Relaxed point defects in MgPbCl6 (P-31c)

Each is one defect in a periodic cell, named by the atoms that it adds and removes. Nearby atoms may have rearranged, and its site needn't be the most stable one. Unless it was free, the lattice is the bulk crystal's, which may come from another functional.

Li in place of one Mg atom (Cl36LiMg5Pb6, charge +1), relaxed in r2SCAN+rVV10:
48
Lattice="9.5743 5.5277 0 0 11.0555 0 0 0 11.7552" pbc="T T T"
Cl 2.41 7.336 1.26
Cl 5.572 9.379 1.301
Cl 8.638 7.354 1.424
Cl 2.125 3.799 1.528
Cl 2.025 10.971 1.475
Cl 8.509 10.984 1.52
Cl 5.698 13.062 1.553
Cl 5.245 5.459 1.699
Cl 9.064 14.318 2.08
Pb 3.454 9.271 2.517
Mg 3.048 5.592 2.927
Pb 9.569 9.119 2.945
Li 9.569 5.807 2.961
Mg 6.519 11.103 2.951
Pb 6.102 3.735 3.35
Cl 0.501 8.836 3.793
Cl 4.322 10.989 4.176
Cl 3.839 7.559 4.329
Cl 7.521 5.431 4.409
Cl 1.05 5.472 4.355
Cl 7.44 9.322 4.363
Cl 0.956 1.842 4.458
Cl 4 3.906 4.593
Cl 7.166 12.864 4.601
Cl 5.22 5.638 7.349
Cl 8.492 7.233 7.338
Cl 8.677 14.769 7.341
Cl 2.191 3.733 7.446
Cl 2.114 7.265 7.383
Cl 5.435 9.266 7.354
Cl 2.049 11.138 7.389
Cl 8.425 11.162 7.357
Cl 5.251 12.798 7.381
Mg 3.211 5.543 8.837
Pb 0.01 7.368 8.817
Pb 6.412 7.389 8.78
Mg 0.007 11.057 8.814
Mg 6.379 11.069 8.801
Pb 3.184 1.857 8.854
Cl 7.542 5.613 10.241
Cl 7.393 9.265 10.2
Cl 7.477 12.805 10.248
Cl 1.097 1.716 10.286
Cl 4.145 3.742 10.287
Cl 1.163 5.637 10.28
Cl 4.341 7.277 10.251
Cl 0.91 9.251 10.293
Cl 4.369 11.166 10.292

Li in place of one Mg atom (Cl96LiMg15Pb16, charge -1), relaxed in r2SCAN+rVV10:
128
Lattice="-9.5743 -5.5277 -11.7552 -9.5743 -5.5277 11.7552 -15.9572 5.5277 0" pbc="T T T"
Cl -16.909 -3.719 -10.255
Cl -23.458 -0.074 -10.287
Cl -20.259 -1.742 -10.223
Li -9.573 -5.515 -8.809
Pb -22.426 -1.797 -8.817
Pb -15.957 -1.845 -8.812
Mg -19.19 -0.018 -8.81
Cl -17.98 -5.617 -7.378
Cl -21.39 -3.699 -7.411
Cl -14.999 -3.717 -7.372
Cl -8.6 -3.691 -7.35
Cl -18.053 -1.721 -7.363
Cl -11.692 -1.725 -7.361
Cl -21.183 -0.079 -7.358
Cl -11.655 -5.603 -7.348
Cl -24.432 -1.763 -7.346
Cl -16.904 -7.335 -4.382
Cl -20.299 -5.441 -4.387
Cl -13.926 -5.441 -4.389
Cl -29.814 -3.804 -4.388
Cl -23.428 -3.81 -4.384
Cl -17.049 -3.804 -4.382
Cl -10.668 -3.802 -4.389
Cl -26.48 -1.812 -4.387
Cl -20.097 -1.809 -4.383
Cl -13.722 -1.806 -4.379
Cl -7.33 -1.802 -4.382
Cl -23.488 0.088 -4.385
Cl -17.108 0.086 -4.386
Cl -10.726 0.084 -4.388
Cl -20.235 1.73 -4.38
Mg -22.339 -5.528 -2.939
Mg -15.956 -5.529 -2.939
Mg -9.574 -5.528 -2.947
Pb -31.911 -3.685 -2.938
Pb -25.529 -3.683 -2.945
Pb -19.149 -3.686 -2.94
Pb -12.764 -3.687 -2.947
Pb -6.382 -3.681 -2.943
Mg -19.148 0.002 -2.942
Mg -12.765 0 -2.94
Mg -6.382 -0.001 -2.939
Pb -15.959 1.844 -2.934
Cl -18.052 -9.326 -1.499
Cl -21.398 -7.33 -1.492
Cl -15.005 -7.334 -1.499
Cl -30.757 -5.445 -1.498
Cl -24.38 -5.443 -1.498
Cl -17.998 -5.444 -1.496
Cl -11.614 -5.446 -1.498
Cl -27.629 -3.803 -1.499
Cl -21.246 -3.802 -1.497
Cl -14.863 -3.801 -1.499
Cl -8.483 -3.803 -1.499
Cl -24.583 -1.806 -1.496
Cl -18.204 -1.808 -1.497
Cl -11.823 -1.808 -1.497
Cl -5.438 -1.807 -1.49
Cl -21.186 0.085 -1.499
Cl -14.807 0.075 -1.501
Cl -8.421 0.087 -1.495
Cl -18.06 1.721 -1.494
Cl -11.675 1.728 -1.495
Cl -15.012 3.717 -1.491
Cl -20.125 -9.217 1.465
Cl -23.44 -7.254 1.491
Cl -17.043 -7.252 1.482
Cl -26.707 -5.628 1.502
Cl -20.285 -5.619 1.527
Cl -13.917 -5.609 1.503
Cl -29.676 -3.718 1.486
Cl -23.267 -3.726 1.5
Cl -16.896 -3.717 1.483
Cl -10.519 -3.721 1.494
Cl -26.627 -1.722 1.499
Cl -20.238 -1.713 1.502
Cl -13.852 -1.731 1.503
Cl -7.477 -1.73 1.487
Cl -23.487 -0.087 1.502
Cl -17.104 -0.078 1.49
Cl -10.725 -0.08 1.482
Cl -4.356 -0.075 1.478
Cl -20.101 1.826 1.53
Cl -13.718 1.795 1.481
Cl -17.064 3.761 1.464
Pb -19.154 -7.463 2.938
Pb -12.777 -7.377 2.938
Mg -22.311 -5.552 2.946
Mg -15.994 -5.554 2.932
Mg -9.572 -5.526 2.938
Pb -22.331 -1.848 2.947
Pb -15.959 -1.839 2.934
Pb -9.574 -1.831 2.93
Pb -3.111 -1.796 2.934
Mg -19.143 0.037 2.944
Mg -12.772 0.039 2.931
Mg -6.346 -0.012 2.93
Cl -18.02 -5.622 4.349
Cl -5.275 -1.736 4.343
Cl -14.867 -7.258 4.389
Cl -24.381 -5.606 4.376
Cl -11.61 -5.62 4.382
Cl -27.772 -3.721 4.373
Cl -21.39 -3.72 4.395
Cl -15.035 -3.731 4.373
Cl -8.625 -3.713 4.374
Cl -24.441 -1.723 4.382
Cl -18.06 -1.729 4.374
Cl -11.668 -1.704 4.376
Cl -21.193 -0.084 4.392
Cl -14.809 -0.09 4.389
Cl -18.199 1.795 4.391
Cl -13.918 -5.439 7.372
Cl -23.434 -3.805 7.373
Cl -17.054 -3.805 7.372
Cl -10.664 -3.801 7.373
Cl -26.48 -1.807 7.374
Cl -20.094 -1.808 7.372
Cl -13.714 -1.809 7.374
Cl -23.493 0.086 7.371
Cl -17.106 0.074 7.378
Mg -9.574 -5.527 8.822
Pb -19.153 -3.687 8.815
Pb -12.762 -3.684 8.82
Mg -19.149 0.001 8.815
Cl -14.873 -3.793 10.25
Cl -11.617 -5.44 10.263
Cl -18.207 -1.811 10.26
